Relaxed surfaces of MgZn4S5 (I-4)

Miller indices refer to the conventional cell with roughly a = 8.6 Å, c = 5.4 Å. A slab's termination, or an adsorbate's site, needn't be the most stable one. Unless it was free, the lattice is the bulk crystal's, which may come from another functional.

A (210) slab (6 Mg, 30 S and 24 Zn atoms), relaxed in r2SCAN:
60
Lattice="5.448 0 0 0 19.2382 0 0 0 24.053" pbc="T T F"
S 3.991 19.199 7.048
S 4.151 3.767 7.087
S 4.135 7.796 7.062
S 4.075 11.57 7.129
S 4.094 15.381 7.138
Mg 2.977 5.78 7.534
Zn 3.025 1.902 7.643
Zn 3.027 9.655 7.675
Zn 3.018 13.478 7.684
Zn 3.009 17.277 7.676
Zn 5.354 7.725 9.023
Zn 5.38 11.528 9.037
Mg 5.38 19.231 9.035
Zn 5.359 3.848 9.055
S 1.258 13.454 9.133
Zn 5.375 15.378 9.065
S 1.329 1.982 9.17
S 1.224 5.785 9.174
S 1.292 9.625 9.163
S 1.325 17.246 9.205
S 3.961 7.686 10.945
S 4.018 3.848 11.018
S 4.083 11.487 11.034
S 3.979 0.008 11.075
Zn 2.647 1.941 11.118
Zn 2.637 5.75 11.065
Zn 2.657 9.627 11.089
Mg 2.652 13.463 11.145
S 4.074 15.442 11.057
Zn 2.662 17.309 11.148
Zn 5.386 3.853 12.905
Mg 5.376 7.699 12.908
Zn 5.371 19.221 12.935
S 1.255 1.916 12.978
S 1.35 5.72 12.996
S 1.359 9.675 13.019
Zn 5.381 11.535 12.964
Zn 5.361 15.412 12.988
S 1.294 17.314 13.035
S 1.237 13.476 13.108
S 4.049 3.916 14.848
S 3.982 7.708 14.92
S 4.016 11.537 14.89
S 3.948 15.377 14.879
S 4.053 19.18 14.883
Mg 2.656 1.931 15.018
Zn 2.651 5.784 14.988
Zn 2.656 9.635 15.016
Zn 2.63 13.437 15.03
Zn 2.635 17.314 14.998
Zn 0.301 0.021 16.409
Zn 0.285 3.885 16.377
Zn 0.294 7.684 16.369
Zn 0.303 11.507 16.378
Mg 0.253 15.382 16.519
S 1.37 5.781 16.915
S 1.351 9.592 16.924
S 1.267 1.963 17.005
S 1.411 13.366 16.991
S 1.427 17.395 16.966

A (132) slab (6 Mg, 30 S and 24 Zn atoms), relaxed in r2SCAN with the first 20 atoms held:
60
Lattice="6.6657 0 0 -2.2129 15.7143 0 0 0 24.0779" pbc="T T F"
S 1.083 3.946 11.01
S 5.527 0.826 11.143
Zn 5.549 3.165 11.076
Zn 1.097 6.281 11.091
S 3.325 6.996 11.075
Mg 3.34 9.43 11.081
S -1.03 10.24 11.094
Zn -1.087 12.574 11.064
S 1.12 13.359 11.081
Zn 1.134 15.701 11.093
S 4.423 13.376 12.935
S 2.212 0.712 13
Mg 2.226 3.147 13.006
S 4.522 3.956 13.019
Zn 4.466 6.291 12.989
S 0.007 7.075 13.006
Zn 0.02 9.417 13.018
Zn 2.223 12.596 13.001
Zn 4.436 15.711 13.016
S 2.201 10.256 13.068
S 5.53 0.776 7.062
S 1.134 3.797 7.105
S 3.487 7.068 7.127
S -1.02 10.178 7.137
S 1.147 13.345 7.163
Mg 1.356 6.113 7.547
Zn 3.665 9.245 7.649
Zn 5.8 2.925 7.659
Zn -0.803 12.348 7.684
Zn 1.386 15.53 7.67
Mg 6.634 0.015 9.083
Zn 2.199 3.17 9.057
Zn 4.431 6.303 9.099
Zn -0.014 9.455 9.099
S 2.196 10.238 9.087
Zn 2.185 12.582 9.092
S 2.256 0.827 9.202
S 4.416 3.95 9.164
S -0.038 7.117 9.221
S 4.419 13.297 9.166
S 5.528 0.811 14.905
S 3.298 7.105 14.859
S -1.125 10.157 14.922
S 1.164 13.403 14.916
Zn 3.315 0.026 14.987
Zn 5.534 3.157 15.021
S 1.068 3.973 14.995
Zn 1.09 6.328 14.993
Zn 3.304 9.444 14.999
Mg -1.124 12.591 15
Zn 2.487 2.911 16.434
Zn 0.343 9.236 16.407
Zn 2.532 12.394 16.43
Zn -1.965 15.528 16.413
Mg 4.697 6.117 16.54
S 2.244 0.729 16.92
S 2.3 10.21 16.947
S 4.475 3.798 16.975
S 0.16 7.075 16.976
S 4.458 13.379 17.023

A (100) slab (3 Mg, 15 S and 12 Zn atoms), relaxed in r2SCAN:
30
Lattice="5.448 0 0 0 8.6036 0 0 0 28.1288" pbc="T T F"
S 1.452 3.256 7.942
Zn 0.02 4.814 8.194
S 4.007 6.225 8.797
Zn 0.369 1.818 9.362
S 1.417 8.508 9.709
Mg 2.742 4.374 9.761
Zn 5.375 6.986 10.588
S 4.088 2.536 10.66
Zn 2.658 0.776 11.441
S 1.243 5.2 11.501
S 3.997 7.7 12.323
Zn 5.41 3.456 12.389
S 1.384 1.775 13.163
Zn 2.659 6 13.193
Mg 5.427 0 14.064
S 4.026 4.302 14.064
Zn 2.659 2.603 14.935
S 1.384 6.828 14.966
Zn 5.41 5.148 15.74
S 3.997 0.903 15.805
S 1.243 3.403 16.627
Zn 2.658 7.827 16.688
Zn 5.375 1.618 17.54
S 4.088 6.068 17.469
S 1.417 0.096 18.42
Mg 2.742 4.229 18.368
Zn 0.369 6.785 18.767
S 4.007 2.378 19.332
Zn 0.02 3.79 19.935
S 1.452 5.347 20.187

A (310) slab (8 Mg, 40 S and 32 Zn atoms), relaxed in r2SCAN with the first 30 atoms held:
80
Lattice="10.896 0 0 2.724 13.6035 0 0 0 25.2028" pbc="T T F"
S 1.308 2.432 10.642
S 6.756 2.432 10.642
Zn 5.443 0.522 10.967
Zn 10.891 0.522 10.967
S 4.086 12.243 11.241
S 9.534 12.243 11.241
Zn 2.719 10.361 11.515
Zn 8.167 10.361 11.515
S 4.032 8.451 11.84
S 9.48 8.451 11.84
Zn 2.729 6.528 12.079
Zn 8.177 6.528 12.079
S 4.14 4.68 12.313
S 9.588 4.68 12.313
Mg 2.724 2.721 12.601
Mg 8.172 2.721 12.601
S 4.14 0.761 12.89
S 9.588 0.761 12.89
Zn 5.453 12.517 13.123
Zn 10.901 12.517 13.123
S 6.756 10.594 13.362
S 12.204 10.594 13.362
Zn 5.443 8.684 13.688
Zn 10.891 8.684 13.688
S 1.362 6.802 13.962
S 6.81 6.802 13.962
Zn 5.443 4.919 14.235
Zn 10.891 4.919 14.235
S 1.308 3.009 14.561
S 6.756 3.009 14.561
S 10.043 11.692 7.238
S 4.008 11.605 7.361
S 4.307 7.664 7.843
S 9.587 7.905 7.815
Mg 12.544 11.911 7.771
Zn 8.772 9.998 8.086
Zn 3.35 9.614 8.158
S 4.176 4.014 8.428
S 9.639 4.172 8.393
Zn 3.13 5.976 8.722
Zn 8.543 6.133 8.682
S 4.156 0.247 9.038
S 9.476 0.398 9.079
Zn 3.105 2.204 9.22
Zn 8.481 2.453 9.166
Zn 5.379 12.098 9.216
Zn 10.326 12.628 9.217
S 12.425 10.095 9.539
S 6.941 10.22 9.506
Mg 10.927 8.208 9.81
Mg 5.563 8.213 9.856
S 1.404 6.217 10.177
S 6.856 6.189 10.211
Zn 10.9 4.356 10.348
Zn 5.41 4.337 10.35
Zn 10.9 1.097 14.85
Zn 5.411 1.092 14.859
S 4.144 12.847 15.008
S 9.567 12.836 15.01
Mg 2.853 10.823 15.34
Mg 8.197 10.841 15.396
S 4.221 8.812 15.702
S 9.697 8.95 15.664
Zn 8.478 3.048 16.027
Zn 3.108 3.184 15.997
Zn 7.62 6.479 15.982
Zn 2.659 6.921 15.992
S 9.481 5.087 16.12
S 4.148 5.155 16.165
Zn 5.832 12.976 16.533
Zn 11.297 13.012 16.466
S 4.162 1.351 16.783
S 9.656 1.352 16.803
Zn 11.533 9.406 17.035
Zn 6.045 9.082 17.126
S 6.862 11.177 17.386
S 12.489 11.351 17.359
Mg 9.821 7.145 17.459
S 12.186 7.423 17.847
S 7.319 7.385 17.973
